Relaxed point defects in Cu2GeO3 (Cc)

Each is one defect in a periodic cell, named by the atoms that it adds and removes. Nearby atoms may have rearranged, and its site needn't be the most stable one. Unless it was free, the lattice is the bulk crystal's, which may come from another functional.

One Cu vacancy (Cu23Ge12O36, charge -1), loosely relaxed in r2SCAN:
71
Lattice="-6.5816 -5.3235 -5.1159 -6.5816 5.3235 -5.1159 3.294 0 -10.2107" pbc="T T T"
Ge -8.144 0.85 -17.998
O -7.924 0.406 -16.234
O -5.077 -0.896 -15.877
O -5.279 2.947 -15.581
Ge -8.913 -0.869 -15.414
Cu -6.557 1.391 -15.215
Cu -3.011 3.174 -14.678
Cu -5.811 -2.04 -14.598
O -8.79 -0.404 -13.665
O -3.272 -0.431 -13.652
O -3.259 -4.612 -13.275
O -5.925 0.897 -13.35
O -0.63 -2.983 -13.027
O -6.109 -2.937 -12.99
O -3.321 2.396 -13.008
Ge -9.78 0.892 -12.858
Ge -4.232 0.899 -12.869
Cu -4.366 4.194 -12.767
Cu -1.921 -1.452 -12.591
Cu -7.394 -1.359 -12.638
Cu -3.906 -3.28 -12.121
Cu -6.624 2.113 -12.102
Cu -1.119 2.132 -12.084
O -9.599 0.402 -11.121
O -4.115 0.433 -11.113
O 1.376 0.46 -11.089
O -1.269 -0.858 -10.77
O -6.775 -0.841 -10.785
O -4.027 4.478 -10.77
O -4.179 -2.388 -10.49
O -6.94 2.949 -10.462
O -1.437 2.944 -10.429
Ge -10.528 -0.938 -10.315
Ge -5.078 -0.885 -10.317
Ge 0.443 -0.842 -10.32
Cu -5.465 -3.94 -10.095
Cu -8.206 1.373 -10.107
Cu -2.707 1.39 -10.094
Cu -7.427 -2.096 -9.528
Cu -1.948 -2.084 -9.525
Cu -4.712 3.237 -9.539
O -10.424 -0.449 -8.573
O -4.941 -0.428 -8.563
O 0.542 -0.436 -8.553
O -4.889 -4.502 -8.232
O -7.606 0.842 -8.243
O -2.116 0.83 -8.233
O -7.666 -2.922 -7.871
O -2.268 -2.943 -7.899
O -4.988 2.367 -7.914
Ge -5.913 0.88 -7.753
Ge -0.417 0.874 -7.761
Cu -6.291 3.956 -7.559
Cu -3.53 -1.388 -7.533
Cu -8.995 -1.332 -7.527
Cu -5.514 -3.239 -6.967
Cu -8.29 2.104 -7.015
Cu -2.782 2.069 -6.98
O -5.796 0.447 -6.001
O -0.285 0.422 -6.006
O -2.955 -0.807 -5.665
O -5.612 4.355 -5.734
O -5.663 -2.348 -5.354
O -2.992 2.91 -5.327
Ge -6.675 -0.941 -5.191
Ge -1.262 -0.872 -5.187
Cu -4.324 1.285 -4.979
Cu -3.64 -2.103 -4.453
O -1.097 -0.401 -3.447
O -3.706 0.924 -3.124
Ge -2.024 0.919 -2.592

One interstitial O atom (Cu24Ge12O37, charge -2), loosely relaxed in r2SCAN:
73
Lattice="-6.5816 -5.3235 -5.1159 -6.5816 5.3235 -5.1159 3.294 0 -10.2107" pbc="T T T"
Ge -8.14 0.919 -17.894
O -7.971 0.439 -16.151
O -5.146 -0.684 -15.827
O -5.253 2.967 -15.675
Ge -8.939 -0.85 -15.319
Ge -3.462 -0.866 -15.32
Cu -3.832 -3.937 -15.225
Cu -6.406 1.282 -15.196
Cu -5.808 -2.032 -14.685
Cu -3.184 3.391 -14.603
O -8.825 -0.404 -13.568
O -3.302 -0.379 -13.583
O -3.231 -4.452 -13.322
O -5.95 0.996 -13.251
O -6.105 -2.963 -13.085
O -3.334 2.44 -12.984
O -0.651 -2.907 -12.917
Cu -1.356 -0.905 -12.818
Ge -4.249 0.947 -12.802
Ge -9.735 0.984 -12.8
Cu -7.451 -1.486 -12.597
Cu -4.693 3.987 -12.595
Cu -3.946 -3.236 -12.101
Cu -6.611 2.208 -11.952
Cu -1.111 2.127 -11.925
O 1.328 0.536 -11.158
O -4.165 0.462 -11.047
O -9.653 0.572 -11.034
O -1.3 -0.847 -10.769
O -6.806 -0.892 -10.746
O -4.027 4.489 -10.739
O -4.167 -2.371 -10.47
Ge 0.435 -0.836 -10.444
Ge -5.113 -0.906 -10.298
Ge -10.692 -0.735 -10.299
O -1.437 2.979 -10.306
O -6.937 3.063 -10.321
Cu -7.649 -2.514 -10.204
Cu -5.369 -4.108 -10.146
Cu -2.765 1.421 -10.01
Cu -8.161 1.521 -9.982
Cu -4.809 3.187 -9.597
Cu -1.937 -2.069 -9.514
O 0.591 -0.434 -8.681
O -4.99 -0.503 -8.534
O -10.457 -0.377 -8.524
O -4.819 -4.333 -8.242
O -7.663 0.63 -8.199
O -2.092 0.781 -8.195
O -5.075 2.285 -7.951
O -2.142 -2.924 -7.887
Ge -0.371 0.822 -7.809
O -7.654 -2.807 -7.677
Cu -8.906 -1.355 -7.72
Ge -5.972 0.788 -7.705
Cu -3.518 -1.318 -7.517
Cu -6.316 3.726 -7.347
Cu -8.327 2.034 -7.089
Cu -2.867 2.133 -7.115
Cu -5.589 -3.104 -7.015
O 0.003 0.169 -6.187
O -5.742 0.399 -5.955
O -2.859 -1.117 -5.7
O -3.403 3.056 -5.566
O -5.825 4.709 -5.602
O -5.844 -2.363 -5.272
Ge -1.241 -0.651 -5.077
Cu -4.074 1.062 -5.015
O -1.881 1.118 -4.717
Cu -3.581 -2.191 -4.386
O -1.085 -0.602 -3.218
O -3.773 0.907 -2.96
Ge -1.956 0.993 -2.806

One interstitial O atom (Cu24Ge12O37, charge -1, atomic moments summing to 1 μB), loosely relaxed in r2SCAN:
73
Lattice="-6.5816 -5.3235 -5.1159 -6.5816 5.3235 -5.1159 3.294 0 -10.2107" pbc="T T T"
Ge -8.16 0.915 -17.909
O -7.963 0.443 -16.166
O -5.123 -0.679 -15.841
O -5.28 2.957 -15.662
Ge -8.93 -0.852 -15.341
Ge -3.441 -0.844 -15.32
Cu -3.834 -3.919 -15.237
Cu -6.39 1.242 -15.187
Cu -5.813 -2.013 -14.688
Cu -3.194 3.406 -14.594
O -8.812 -0.407 -13.586
O -3.273 -0.367 -13.581
O -3.256 -4.453 -13.325
O -5.939 0.997 -13.239
O -6.101 -2.943 -13.083
O -0.678 -2.907 -12.954
O -3.338 2.451 -12.98
Ge -4.238 0.946 -12.794
Ge -9.721 0.966 -12.804
Cu -1.328 -0.958 -12.746
Cu -7.413 -1.425 -12.595
Cu -4.683 4.006 -12.579
Cu -3.965 -3.258 -12.073
Cu -1.159 2.089 -11.981
Cu -6.611 2.223 -11.959
O 1.316 0.529 -11.154
O -4.16 0.456 -11.041
O -9.653 0.56 -11.037
O -6.793 -0.9 -10.729
O -1.312 -0.822 -10.741
O -4.035 4.517 -10.723
O -4.162 -2.389 -10.447
Ge 0.428 -0.838 -10.417
O -1.442 2.971 -10.358
Ge -5.097 -0.915 -10.287
Ge -10.704 -0.742 -10.304
O -6.993 3.065 -10.333
Cu -7.667 -2.493 -10.186
Cu -5.363 -4.2 -10.093
Cu -2.743 1.406 -10.016
Cu -8.189 1.5 -9.983
Cu -4.811 3.194 -9.601
Cu -1.951 -2.076 -9.515
O 0.583 -0.427 -8.661
O -4.975 -0.508 -8.523
O -10.459 -0.372 -8.532
O -4.814 -4.326 -8.22
O -7.642 0.666 -8.198
O -2.092 0.794 -8.188
O -5.068 2.294 -7.96
O -2.144 -2.926 -7.873
Ge -0.373 0.845 -7.81
O -7.677 -2.814 -7.67
Cu -8.926 -1.347 -7.713
Ge -5.947 0.79 -7.707
Cu -3.5 -1.367 -7.53
Cu -6.313 3.731 -7.343
Cu -2.885 2.182 -7.175
Cu -8.311 2.026 -7.057
Cu -5.602 -3.095 -7.015
O -0.026 0.193 -6.169
O -5.688 0.414 -5.945
O -2.913 -1.018 -5.684
O -3.416 3.05 -5.588
O -5.835 4.707 -5.603
O -5.843 -2.353 -5.272
Ge -1.252 -0.645 -5.06
Cu -3.875 0.931 -5.132
O -1.908 1.154 -4.715
Cu -3.615 -2.18 -4.423
O -1.08 -0.589 -3.213
O -3.796 0.836 -2.988
Ge -1.975 0.984 -2.79

One interstitial Cu atom (Cu25Ge12O36, charge +1), loosely relaxed in r2SCAN:
73
Lattice="-6.5816 -5.3235 -5.1159 -6.5816 5.3235 -5.1159 3.294 0 -10.2107" pbc="T T T"
Ge -8.176 0.853 -17.89
O -7.967 0.359 -16.172
O -5.248 -0.932 -15.911
O -5.316 2.984 -15.604
Ge -8.884 -0.957 -15.323
Ge -3.588 -0.958 -15.339
Cu -6.566 1.369 -15.224
Cu -3.722 -3.945 -15.127
Cu -3.1 3.42 -14.673
Cu -5.869 -2.173 -14.632
O -8.741 -0.381 -13.604
O -3.362 -0.406 -13.627
O -5.893 0.989 -13.388
O -3.299 -4.611 -13.22
O -3.203 2.437 -13.074
O -6.179 -2.981 -12.955
O -0.731 -2.935 -12.856
Ge -4.216 1.011 -12.869
Ge -9.608 1.064 -12.912
Cu -7.439 -1.473 -12.603
Cu -1.997 -1.42 -12.645
Cu -4.523 4.107 -12.617
Cu -1.134 2.131 -12.167
Cu -3.952 -3.234 -12.11
Cu -6.558 2.218 -12.13
O -4.116 0.553 -11.103
O -9.571 0.797 -11.112
O 1.357 0.476 -10.988
O -9.715 -1.933 -10.886
O -1.32 -0.605 -10.851
O -6.813 -0.792 -10.746
O -3.982 4.334 -10.708
O -4.185 -2.283 -10.523
Ge -5.078 -0.779 -10.352
Ge -10.624 -0.49 -10.418
O -6.68 2.885 -10.375
O -1.354 2.891 -10.429
Ge 0.341 -0.858 -10.271
Cu -7.694 1.076 -10.205
Cu -2.477 1.231 -10.094
Cu -5.465 -3.858 -10.037
Cu -2.009 -1.999 -9.751
Cu -7.421 -2.088 -9.485
Cu -4.623 3.126 -9.436
O -4.982 -0.451 -8.565
O -10.436 -0.311 -8.616
O 0.502 -0.468 -8.499
O -4.721 -4.26 -8.252
O -7.712 0.741 -8.187
O -2.066 -2.806 -8.051
O -2.164 0.661 -8.111
O -7.646 -2.928 -7.824
O -5.06 2.277 -7.832
Ge -6.011 0.794 -7.734
Ge -0.46 0.818 -7.663
Cu -9.076 -1.395 -7.624
Cu -3.361 -1.221 -7.639
Cu -6.272 3.699 -7.21
Cu -2.952 2.056 -7.095
Cu -5.451 -3.095 -6.978
Cu -8.347 2.07 -7.003
O -5.928 0.368 -5.97
O -0.251 0.435 -5.896
O -2.666 -1.197 -5.601
Cu -4.098 0.033 -5.556
O -5.778 4.812 -5.624
O -5.834 -2.372 -5.295
Ge -1.004 -0.961 -5.034
Cu -3.446 2.151 -4.455
Cu -3.515 -2.217 -4.273
O -0.958 -0.492 -3.29
O -3.585 0.849 -3.139
Ge -1.9 0.852 -2.526

One interstitial Ge atom (Cu24Ge13O36, charge +2), loosely relaxed in r2SCAN:
73
Lattice="-6.5816 -5.3235 -5.1159 -6.5816 5.3235 -5.1159 3.294 0 -10.2107" pbc="T T T"
Ge -8.088 0.873 -17.961
O -7.947 0.458 -16.205
O -5.105 -0.895 -16.025
O -5.199 2.867 -15.528
Ge -8.874 -0.876 -15.415
Ge -3.454 -0.928 -15.422
Cu -3.873 -4.031 -15.182
Cu -6.479 1.289 -15.208
Cu -5.832 -2.2 -14.867
Cu -3.147 3.3 -14.71
O -8.623 -0.5 -13.658
O -3.346 -0.487 -13.678
O -3.202 -4.485 -13.318
O -0.749 0.536 -13.297
O -5.923 0.86 -13.304
O -6.056 -2.979 -13.152
O -3.324 2.407 -13.072
O -0.554 -2.979 -13.035
Ge -4.203 0.893 -12.886
Cu -6.716 -1.081 -12.846
Ge -9.573 0.76 -12.816
Cu -1.871 -1.387 -12.633
Cu -4.606 3.892 -12.52
Cu -3.889 -3.243 -12.086
Cu -1.351 1.936 -12.148
Cu -6.604 2.129 -12.057
O -9.567 0.314 -11.053
O -3.934 0.469 -11.142
O 1.262 0.324 -11.006
O -6.562 -0.523 -10.879
O -1.301 -1.008 -10.748
O -4.028 4.587 -10.681
Cu -7.981 -1.661 -10.571
O -1.403 2.957 -10.57
O -4.216 -2.428 -10.448
Ge -4.903 -0.82 -10.351
O -6.982 2.991 -10.427
Ge -10.71 -0.899 -10.254
Ge 0.362 -1.034 -10.175
Cu -8.282 1.514 -10.075
Cu -5.309 -4.335 -9.978
Cu -2.632 1.432 -9.999
Cu -1.953 -2.211 -9.483
Cu -4.726 3.256 -9.526
Ge -6.703 -2.619 -8.686
O -4.843 -0.396 -8.582
O -10.431 -0.467 -8.531
O 0.526 -0.521 -8.446
O -7.605 0.754 -8.249
O -2.096 0.8 -8.203
O -4.714 -4.565 -8.1
O -8.354 -3.021 -7.961
Cu -8.427 -1.012 -7.907
O -5.091 2.392 -7.903
O -2.227 -2.983 -7.802
Ge -5.89 0.834 -7.752
Ge -0.395 0.878 -7.741
Cu -3.472 -1.402 -7.536
Cu -6.41 3.865 -7.545
Cu -2.895 2.063 -7.078
Cu -8.336 2.06 -7.021
Cu -5.35 -3.352 -6.799
O -5.744 0.347 -6.024
O -0.298 0.479 -5.96
O -5.777 4.58 -5.725
O -3 -0.748 -5.644
O -3.176 2.929 -5.421
O -5.85 -2.458 -5.274
Ge -1.297 -0.824 -5.164
Cu -4.123 1.127 -5.037
Cu -3.648 -2.106 -4.47
O -1.185 -0.373 -3.397
Ge -2.388 0.671 -2.516

O in place of one Cu atom (Cu23Ge12O37, charge -1), loosely relaxed in r2SCAN:
72
Lattice="-6.5816 -5.3235 -5.1159 -6.5816 5.3235 -5.1159 3.294 0 -10.2107" pbc="T T T"
Ge -8.194 1.101 -18.059
O -7.961 0.519 -16.287
O -5.204 -0.789 -15.911
Ge -8.946 -0.76 -15.494
Ge -3.491 -0.817 -15.477
O -5.175 2.821 -15.535
Cu -6.543 1.34 -15.227
Cu -5.954 -2.013 -14.694
Cu -3.015 2.928 -14.742
O -8.864 -0.424 -13.703
O -3.363 -0.341 -13.745
O -3.281 -4.765 -13.367
O -6.064 0.784 -13.289
O -6.049 -3.054 -13.142
O -3.438 2.302 -12.991
Cu -3.869 4.183 -12.881
Cu -4.172 -3.075 -12.802
Ge -9.877 0.822 -12.823
Ge -4.364 0.814 -12.814
Cu -1.478 -0.983 -12.723
O -2.405 -2.61 -12.57
Cu -7.447 -1.048 -12.507
Cu -6.814 2.015 -12.092
Cu -1.206 2.08 -12.068
O -9.653 0.346 -11.096
O -4.11 0.301 -11.09
O 1.429 0.349 -11.041
O -6.639 -1.103 -10.779
O -4.087 4.616 -10.806
O -1.147 -0.947 -10.749
O -7.186 2.971 -10.543
O -1.519 3.014 -10.474
Cu -5.259 -4.05 -10.308
O -4.048 -2.542 -10.283
Ge -10.57 -0.974 -10.25
Ge -4.968 -1.064 -10.217
Ge 0.538 -0.969 -10.237
Cu -2.805 1.447 -10.086
Cu -8.533 1.714 -9.78
Cu -4.746 3.278 -9.667
Cu -1.987 -2.233 -9.641
Cu -7.444 -2.2 -9.489
O 0.556 -0.599 -8.475
O -10.635 -0.542 -8.517
O -4.867 -0.499 -8.497
O -10.021 2.007 -8.451
O -7.557 0.724 -8.275
O -2.067 0.907 -8.278
O -4.992 -4.595 -8.191
O -4.994 2.353 -8.084
O -2.339 -3.031 -7.936
O -7.864 -2.939 -7.818
Ge -0.382 0.777 -7.803
Ge -5.868 0.852 -7.826
Cu -6.158 4.093 -7.678
Cu -9.166 -1.357 -7.549
Cu -3.406 -1.51 -7.321
Cu -5.599 -3.248 -7.004
Cu -8.329 1.973 -7.01
Cu -2.702 2.141 -7.001
O -0.288 0.432 -6.02
O -5.831 0.552 -6.031
O -5.602 4.116 -5.791
O -3.077 -0.468 -5.632
O -5.781 -2.227 -5.475
O -2.985 2.887 -5.301
Ge -1.371 -0.78 -5.218
Cu -4.255 1.306 -5.02
Cu -3.837 -1.987 -4.619
O -1.156 -0.404 -3.466
O -3.815 0.725 -3.01
Ge -2.087 0.836 -2.517

O in place of one Cu atom (Cu23Ge12O37, charge -3), loosely relaxed in r2SCAN:
72
Lattice="-6.5816 -5.3235 -5.1159 -6.5816 5.3235 -5.1159 3.294 0 -10.2107" pbc="T T T"
Ge -8.197 0.836 -17.986
O -7.978 0.494 -16.197
O -5.195 -0.435 -15.745
Ge -8.99 -0.773 -15.376
Cu -6.375 1.378 -15.39
Ge -3.494 -0.713 -15.342
Cu -6.215 -2.937 -15.244
O -5.156 2.831 -15.139
Cu -3.088 3.058 -14.675
O -8.775 -0.376 -13.611
O -3.327 -0.346 -13.571
O -3.327 -4.569 -13.231
O -0.866 -2.944 -13.157
O -5.989 -2.824 -13.193
O -6.021 0.696 -13.223
O -3.403 2.409 -12.878
Cu -7.076 -1.203 -12.801
Cu -4.167 4.28 -12.766
Ge -9.744 0.887 -12.749
Ge -4.335 0.922 -12.721
Cu -1.863 -1.217 -12.498
Cu -3.961 -3.196 -12.084
Cu -6.68 2.046 -12.105
Cu -1.212 2.159 -12.126
O -9.601 0.425 -11.008
O -4.126 0.44 -10.984
O 1.274 0.775 -10.841
O -6.74 -0.962 -10.736
O -1.193 -0.932 -10.621
O -6.881 3.053 -10.555
O -4.127 4.71 -10.643
O -1.639 2.993 -10.48
O -4.095 -2.358 -10.394
Ge 0.629 -0.935 -10.386
Ge -10.509 -0.947 -10.209
Ge -5.067 -0.902 -10.208
Cu -2.131 0.844 -10.236
Cu -5.378 -3.977 -10.051
Cu -8.237 1.546 -10.031
Cu -7.426 -2.212 -9.498
Cu -4.812 3.401 -9.473
Cu -1.875 -2.099 -9.344
O 0.576 -0.456 -8.554
O -10.49 -0.482 -8.487
O -4.967 -0.448 -8.448
O -7.527 0.907 -8.237
O -2.023 0.957 -8.221
O -4.858 -4.359 -8.093
O -7.823 -3.077 -7.892
Ge -0.279 0.966 -7.9
O -4.84 2.365 -7.94
O -2.252 -2.934 -7.729
Ge -5.856 0.967 -7.711
Cu -8.332 2.49 -7.637
Cu -6.189 4.339 -7.506
Cu -3.556 -1.369 -7.425
Cu -2.729 2.14 -6.959
Cu -5.561 -3.103 -6.863
Cu -8.521 -1.66 -6.929
O -0.196 0.575 -6.127
O -5.801 0.625 -5.933
O -5.569 4.26 -5.699
O -2.873 -0.721 -5.636
O -5.818 -2.149 -5.303
Ge -1.139 -0.727 -5.31
O -2.932 2.945 -5.286
Cu -4.274 1.344 -4.915
Cu -3.655 -2.047 -4.521
O -0.789 -0.118 -3.679
O -3.72 0.936 -3.085
Ge -2.053 0.621 -2.5
O -2.381 -1.161 -2.023

O in place of one Cu atom (Cu23Ge12O37, charge -2, atomic moments summing to 1 μB), loosely relaxed in r2SCAN:
72
Lattice="-6.5816 -5.3235 -5.1159 -6.5816 5.3235 -5.1159 3.294 0 -10.2107" pbc="T T T"
Ge -8.18 1.143 -18.075
O -7.958 0.505 -16.31
O -5.207 -0.836 -15.896
O -5.207 2.844 -15.561
Ge -8.966 -0.77 -15.537
Ge -3.499 -0.841 -15.444
Cu -6.539 1.339 -15.265
Cu -3.028 2.948 -14.742
Cu -5.958 -2.025 -14.646
O -8.85 -0.446 -13.734
O -3.365 -0.318 -13.727
O -3.232 -4.725 -13.471
O -6.071 0.787 -13.311
O -6.06 -3.041 -13.08
O -3.478 2.346 -12.977
Cu -3.864 4.26 -12.88
Cu -4.159 -3.063 -12.753
Ge -9.856 0.788 -12.838
Ge -4.377 0.842 -12.808
Cu -1.466 -0.963 -12.713
Cu -7.422 -1.104 -12.552
O -2.376 -2.596 -12.474
Cu -6.82 2.005 -12.098
Cu -1.22 2.106 -12.128
O -9.617 0.308 -11.113
O -4.131 0.299 -11.087
O 1.432 0.362 -11.041
O -6.656 -1.085 -10.785
O -4.126 4.637 -10.757
O -1.165 -0.845 -10.7
O -7.114 2.977 -10.543
O -1.538 3.004 -10.51
O -4.087 -2.56 -10.265
Cu -5.308 -4.08 -10.233
Ge -4.986 -1.071 -10.215
Ge -10.561 -0.985 -10.245
Ge 0.524 -0.942 -10.223
Cu -2.768 1.412 -10.132
Cu -8.512 1.69 -9.871
Cu -2.003 -2.22 -9.677
Cu -4.75 3.26 -9.641
Cu -7.446 -2.198 -9.493
O 0.579 -0.569 -8.461
O -10.602 -0.532 -8.524
O -4.872 -0.522 -8.489
O -10.009 2.019 -8.494
O -7.559 0.727 -8.286
O -2.063 0.917 -8.289
O -4.988 -4.591 -8.139
O -4.985 2.322 -8.063
O -2.334 -3.057 -7.97
O -7.839 -2.946 -7.818
Ge -5.875 0.828 -7.817
Ge -0.389 0.782 -7.774
Cu -6.226 4.043 -7.649
Cu -9.156 -1.358 -7.55
Cu -3.368 -1.545 -7.305
Cu -8.315 2.013 -7.047
Cu -2.708 2.139 -7.006
Cu -5.588 -3.273 -6.926
O -0.322 0.421 -5.998
O -5.844 0.51 -6.027
O -5.586 4.121 -5.801
O -3.081 -0.425 -5.676
O -5.785 -2.254 -5.403
O -2.982 2.869 -5.297
Ge -1.399 -0.821 -5.216
Cu -4.285 1.315 -5.04
Cu -3.79 -1.96 -4.661
O -1.166 -0.417 -3.466
O -3.799 0.733 -3.028
Ge -2.081 0.839 -2.52

O in place of one Ge atom (Cu24Ge11O37, charge -2), loosely relaxed in r2SCAN:
72
Lattice="-6.5816 -5.3235 -5.1159 -6.5816 5.3235 -5.1159 3.294 0 -10.2107" pbc="T T T"
Cu -6.131 -0.814 -17.367
O -8.107 0.64 -15.879
O -5.129 -0.871 -15.779
O -5.19 2.908 -15.644
Ge -3.407 -0.921 -15.408
Cu -6.476 1.472 -15.388
Ge -8.851 -0.799 -15.245
Cu -3.816 -3.926 -15.091
Cu -3.182 3.113 -14.928
Cu -5.841 -2.115 -14.569
O -3.233 -0.463 -13.683
O -3.04 -3.771 -13.359
O -8.918 -0.571 -13.427
O -5.895 0.858 -13.384
O -4.057 -4.78 -13.263
O -3.247 2.281 -13.158
O -6.239 -3.013 -13.006
Ge -4.215 0.828 -12.877
O -0.802 -2.561 -12.838
Cu -1.125 -0.66 -12.789
Ge -9.782 0.856 -12.718
Cu -3.664 4.134 -12.727
Cu -7.478 -1.514 -12.507
Cu -6.624 1.963 -12.066
Cu -1.131 2.348 -12.071
Cu -2.373 -3.044 -11.754
O -4.026 0.352 -11.127
O 1.383 0.449 -11.064
O -9.71 0.454 -10.954
O -6.638 -0.932 -10.786
O -3.926 4.345 -10.761
O -1.278 -0.733 -10.663
O -4.01 -2.516 -10.579
Cu -5.306 -3.967 -10.358
O -6.9 2.848 -10.438
Ge -4.932 -1.026 -10.349
Ge 0.452 -0.952 -10.291
O -1.41 2.98 -10.305
Ge -10.639 -0.91 -10.119
Cu -2.578 1.334 -10.115
Cu -8.264 1.406 -10.023
Cu -4.654 3.075 -9.619
Cu -7.345 -2.139 -9.53
Cu -1.928 -2.066 -9.464
O -4.897 -0.491 -8.591
O 0.414 -0.663 -8.512
O -10.758 -0.715 -8.399
O -4.826 -4.533 -8.337
O -7.64 0.623 -8.194
O -2.142 0.745 -8.148
O -5.134 2.332 -7.979
O -7.62 -2.982 -7.9
O -2.235 -3.011 -7.846
Ge -0.407 0.735 -7.767
Ge -5.945 0.795 -7.811
Cu -5.647 4.304 -7.756
Cu -9.134 1.728 -7.702
Cu -3.499 -1.381 -7.525
Cu -5.558 -3.196 -7.209
Cu -2.768 2.037 -6.937
O -0.227 0.331 -5.995
O -5.772 0.4 -6.035
O -5.665 4.486 -5.758
O -2.871 -0.951 -5.675
O -5.878 -2.438 -5.52
O -3.089 2.951 -5.357
Ge -1.189 -0.952 -5.153
Cu -4.413 1.463 -5.069
Cu -3.625 -2.098 -4.366
O -1.068 -0.456 -3.423
O -3.693 1.08 -3.117
Ge -1.985 0.89 -2.627

O in place of one Ge atom (Cu24Ge11O37, charge -4), loosely relaxed in r2SCAN:
72
Lattice="-6.5816 -5.3235 -5.1159 -6.5816 5.3235 -5.1159 3.294 0 -10.2107" pbc="T T T"
Cu -5.854 -0.817 -17.24
O -8.182 0.724 -15.862
O -4.878 -1.046 -15.636
O -5.069 2.785 -15.467
Cu -6.418 1.306 -15.365
Ge -8.931 -0.777 -15.339
Ge -3.162 -1.195 -15.141
Cu -2.804 -4.005 -14.742
Cu -3.148 3.42 -14.719
Cu -5.825 -2.159 -14.515
O -2.844 -2.391 -13.732
O -3.048 -0.004 -13.684
O -8.878 -0.586 -13.493
O -5.865 0.897 -13.369
O -3.579 -4.913 -13.324
O -6.352 -3.152 -13.054
O -3.316 2.611 -12.972
Ge -4.187 1.087 -12.871
Ge -9.731 0.866 -12.788
Cu -4.615 4.249 -12.651
Cu -7.545 -1.658 -12.559
Cu -2.109 -1.296 -12.351
O -0.098 -1.998 -12.346
Cu -6.622 2.107 -12.164
Cu -1.055 2.349 -12.18
Cu -3.909 -3.577 -12.084
O 1.302 0.263 -11.166
O -4.095 0.51 -11.121
O -9.587 0.506 -11.016
O -6.754 -0.892 -10.811
O -12.184 -0.485 -10.67
O -4.045 4.296 -10.696
O -4.216 -2.403 -10.59
Ge 0.345 -1.2 -10.639
O -1.445 -0.764 -10.581
O -6.908 2.845 -10.467
O -1.448 3.032 -10.455
Ge -5.038 -0.848 -10.397
Cu -5.454 -4.11 -10.244
Cu -2.045 1.129 -10.222
Cu -2.075 -2.683 -10.127
Ge -10.503 -0.794 -10.074
Cu -8.205 1.393 -9.897
Cu -7.363 -2.156 -9.549
Cu -4.75 3.133 -9.429
O 0.378 -0.733 -8.708
O -4.904 -0.481 -8.609
O -4.75 -4.735 -8.448
O -10.344 -0.452 -8.391
O -7.568 0.569 -8.137
O -2.31 0.599 -8.139
O -2.175 -3.019 -8.008
O -7.6 -3.022 -7.939
Ge -0.542 0.59 -7.943
O -5.201 2.318 -7.816
Cu -3.406 -1.482 -7.696
Ge -5.89 0.707 -7.645
Cu -5.486 -3.288 -7.506
Cu -8.768 1.89 -7.474
Cu -5.953 4.235 -7.472
Cu -2.901 1.975 -6.988
O -0.322 0.254 -6.141
O -5.668 0.218 -5.943
O -5.678 -2.556 -5.848
O -2.94 -1.074 -5.653
O -3.193 2.993 -5.457
Ge -1.242 -0.977 -5.205
Cu -4.501 1.487 -4.989
Cu -3.408 -1.878 -3.999
O -0.995 -0.4 -3.511
O -3.65 1.092 -3.201
Ge -2.004 0.864 -2.628

O in place of one Ge atom (Cu24Ge11O37, charge -3, atomic moments summing to 1 μB), loosely relaxed in r2SCAN:
72
Lattice="-6.5816 -5.3235 -5.1159 -6.5816 5.3235 -5.1159 3.294 0 -10.2107" pbc="T T T"
Cu -6.106 -0.782 -17.348
O -8.107 0.624 -15.871
O -5.083 -0.888 -15.783
O -5.195 2.908 -15.643
Ge -3.369 -0.945 -15.381
Cu -6.493 1.494 -15.415
Ge -8.873 -0.808 -15.247
Cu -3.826 -3.948 -15.107
Cu -3.187 3.108 -14.943
Cu -5.818 -2.129 -14.589
O -3.218 -0.485 -13.654
O -8.917 -0.565 -13.423
O -5.883 0.851 -13.389
O -3.115 -3.832 -13.349
O -3.221 2.256 -13.16
O -4.192 -4.798 -13.15
O -6.26 -2.992 -13.016
O -0.791 -2.588 -12.861
Ge -4.207 0.82 -12.87
Cu -1.077 -0.691 -12.803
Cu -3.732 4.085 -12.788
Ge -9.787 0.861 -12.723
Cu -7.48 -1.507 -12.507
Cu -6.627 1.988 -12.101
Cu -1.128 2.373 -12.082
Cu -2.388 -3.104 -11.765
O -4.044 0.373 -11.111
O 1.372 0.429 -11.064
O -9.707 0.459 -10.958
O -6.661 -0.906 -10.772
O -1.29 -0.707 -10.692
O -3.948 4.336 -10.732
O -4.012 -2.476 -10.57
O -6.894 2.855 -10.457
Cu -5.256 -3.969 -10.403
Ge -4.952 -1.006 -10.334
Ge 0.428 -0.963 -10.292
O -1.402 2.986 -10.309
Ge -10.636 -0.901 -10.112
Cu -2.563 1.328 -10.105
Cu -8.256 1.415 -10.035
Cu -4.656 3.075 -9.583
Cu -7.373 -2.118 -9.516
Cu -1.948 -2.073 -9.499
O -4.896 -0.48 -8.573
O 0.331 -0.712 -8.508
O -4.825 -4.512 -8.356
O -10.721 -0.705 -8.392
O -7.623 0.619 -8.201
O -2.132 0.762 -8.136
O -7.613 -2.996 -7.893
O -2.225 -3.014 -7.859
O -5.138 2.34 -7.944
Ge -0.39 0.74 -7.767
Ge -5.939 0.8 -7.783
Cu -5.677 4.333 -7.763
Cu -9.111 1.732 -7.729
Cu -3.472 -1.39 -7.556
Cu -5.553 -3.193 -7.202
Cu -2.755 2.042 -6.92
O -0.217 0.345 -5.991
O -5.775 0.41 -6.008
O -5.652 4.489 -5.763
O -2.858 -0.935 -5.695
O -5.79 -2.425 -5.505
O -3.071 2.965 -5.346
Ge -1.182 -0.944 -5.161
Cu -4.419 1.488 -5.057
Cu -3.609 -2.099 -4.386
O -1.061 -0.451 -3.43
O -3.693 1.086 -3.12
Ge -1.991 0.882 -2.621
